Relaxed surfaces of AlGaSb2 (I-42d)

Miller indices refer to the conventional cell with roughly a = 6.2 Å, c = 12.3 Å. A slab's termination, or an adsorbate's site, needn't be the most stable one. Unless it was free, the lattice is the bulk crystal's, which may come from another functional.

A (110) slab (6 Al, 6 Ga and 12 Sb atoms), relaxed in r2SCAN:
24
Lattice="7.5281 0 0 -2.4809 7.1076 0 0 0 25.1946" pbc="T T F"
Sb -0.076 2.718 6.895
Sb 2.475 6.273 6.869
Ga 7.24 0.206 7.668
Al 2.228 3.766 7.689
Ga -1.136 3.484 9.232
Al 1.395 7.023 9.213
Sb 3.88 2.592 9.379
Sb -1.132 6.146 9.359
Sb 0.088 2.622 11.456
Sb 2.604 6.158 11.462
Al -2.4 7.053 11.548
Ga 2.604 3.493 11.558
Al -1.159 3.499 13.646
Ga 1.363 7.047 13.637
Sb 3.844 2.604 13.733
Sb -1.152 6.175 13.739
Sb 0.109 2.592 15.836
Sb 2.639 6.146 15.815
Al 2.635 3.469 15.981
Ga -2.377 7.037 15.962
Al 3.469 0.212 17.506
Ga 5.999 3.76 17.527
Sb 3.715 2.719 18.325
Sb -1.317 6.271 18.3

A (102) slab (10 Al, 10 Ga and 20 Sb atoms), relaxed in r2SCAN:
40
Lattice="6.1641 0 0 0 17.3977 0 0 0 22.9967" pbc="T T F"
Sb 4.551 2.166 6.894
Sb 4.57 6.502 6.904
Sb 4.531 10.843 6.911
Sb 4.515 15.205 6.903
Ga 5.825 4.326 7.682
Ga 5.827 8.684 7.672
Al 5.816 13.033 7.659
Al 5.811 17.373 7.67
Al 3.247 2.147 9.244
Al 3.239 6.504 9.244
Sb 1.688 4.325 9.345
Sb 1.692 8.689 9.335
Ga 3.237 10.859 9.258
Sb 1.694 13.032 9.324
Ga 3.244 15.203 9.264
Sb 1.689 17.367 9.335
Sb 4.727 2.156 11.498
Ga 0.116 4.328 11.503
Sb 4.723 6.498 11.495
Al 0.119 8.68 11.504
Sb 4.713 10.855 11.498
Al 0.119 13.03 11.493
Sb 4.723 15.213 11.502
Ga 0.116 17.382 11.494
Sb 1.689 4.343 13.662
Ga 3.244 6.507 13.733
Sb 1.694 8.679 13.673
Ga 3.237 10.851 13.739
Sb 1.692 13.021 13.662
Sb 1.688 17.385 13.652
Al 3.247 2.165 13.753
Al 3.239 15.207 13.753
Al 5.811 4.337 15.327
Al 5.816 8.677 15.338
Ga 5.827 13.026 15.324
Ga 5.825 17.384 15.315
Sb 4.551 2.146 16.102
Sb 4.515 6.505 16.094
Sb 4.531 10.868 16.086
Sb 4.57 15.208 16.092

A (211) slab (8 Al, 8 Ga and 16 Sb atoms), relaxed in r2SCAN with the first 12 atoms held:
32
Lattice="7.5281 0 0 -0.0427 11.5179 0 0 0 24.7136" pbc="T T F"
Ga 1.24 2.465 10.502
Sb 6.261 3.284 10.827
Ga 7.485 9.868 11.175
Sb 4.978 10.681 11.516
Al 6.245 5.754 11.847
Sb 3.727 6.58 12.194
Al 5.004 1.64 12.519
Sb 2.486 2.473 12.85
Ga 3.721 9.044 13.192
Sb 1.214 9.863 13.517
Ga 2.481 4.93 13.864
Sb 7.501 5.742 14.206
Sb 4.746 0.834 7.21
Sb 3.498 8.168 7.882
Al 6.703 10.918 8.047
Ga 5.998 8.508 8.378
Sb 2.262 4.084 8.635
Ga 4.544 2.856 8.847
Al 3.712 10.591 9.042
Sb 1.282 0.004 9.544
Al 2.566 6.505 9.756
Sb 0.02 7.373 10.188
Al 1.313 0.76 14.636
Sb 6.23 1.653 14.956
Al 0.184 8.227 15.288
Ga 5.749 4.226 15.466
Sb 5.166 8.992 15.48
Ga 4.506 11.445 16.064
Sb 3.399 4.814 16.432
Al 3.361 7.47 16.589
Sb 2.217 0.177 17.156
Sb 1.403 8.901 17.607

A (101) slab (12 Al, 12 Ga and 24 Sb atoms), relaxed in r2SCAN:
48
Lattice="6.1641 0 0 0 13.7366 0 0 0 30.8059" pbc="T T F"
Sb 2.173 10.895 7.345
Sb 1.601 6.164 8.168
Ga 2.829 8.538 8.402
Sb 4.299 12.756 8.381
Ga 4.814 1.904 8.541
Al 0.154 11.095 9.193
Al 2.95 4.1 9.341
Sb 1.359 1.945 9.737
Sb 4.91 8.91 9.944
Al 0.225 6.723 10.434
Al 3.04 13.68 10.589
Sb 4.728 4.741 11.24
Sb 1.551 11.649 11.396
Ga 3.197 9.595 11.945
Ga 0.088 2.678 11.964
Sb 4.661 0.653 12.637
Sb 1.647 7.501 12.581
Ga 3.172 5.458 13.293
Ga 0.013 12.335 13.419
Sb 1.622 3.408 14.003
Sb 4.654 10.268 14.063
Al 0.063 8.193 14.65
Al 3.15 1.34 14.726
Sb 4.679 6.125 15.363
Sb 1.597 13.026 15.443
Al 0.068 4.075 16.08
Al 3.145 10.959 16.156
Sb 1.572 8.883 16.743
Sb 4.704 2.007 16.802
Ga 3.095 6.817 17.387
Ga 0.09 13.693 17.513
Sb 1.579 4.762 18.169
Sb 4.729 11.65 18.225
Ga 3.17 2.737 18.842
Ga 0.115 9.557 18.861
Sb 4.633 7.502 19.41
Sb 1.646 0.675 19.566
Al 6.122 5.472 20.217
Al 3.307 12.429 20.372
Sb 1.828 10.242 20.861
Sb 4.442 3.47 21.069
Al 6.032 1.315 21.464
Al 3.236 8.057 21.613
Ga 1.732 3.511 22.264
Sb 1.217 6.395 22.425
Ga 5.911 10.613 22.404
Sb 4.683 12.988 22.638
Sb 5.255 8.257 23.461
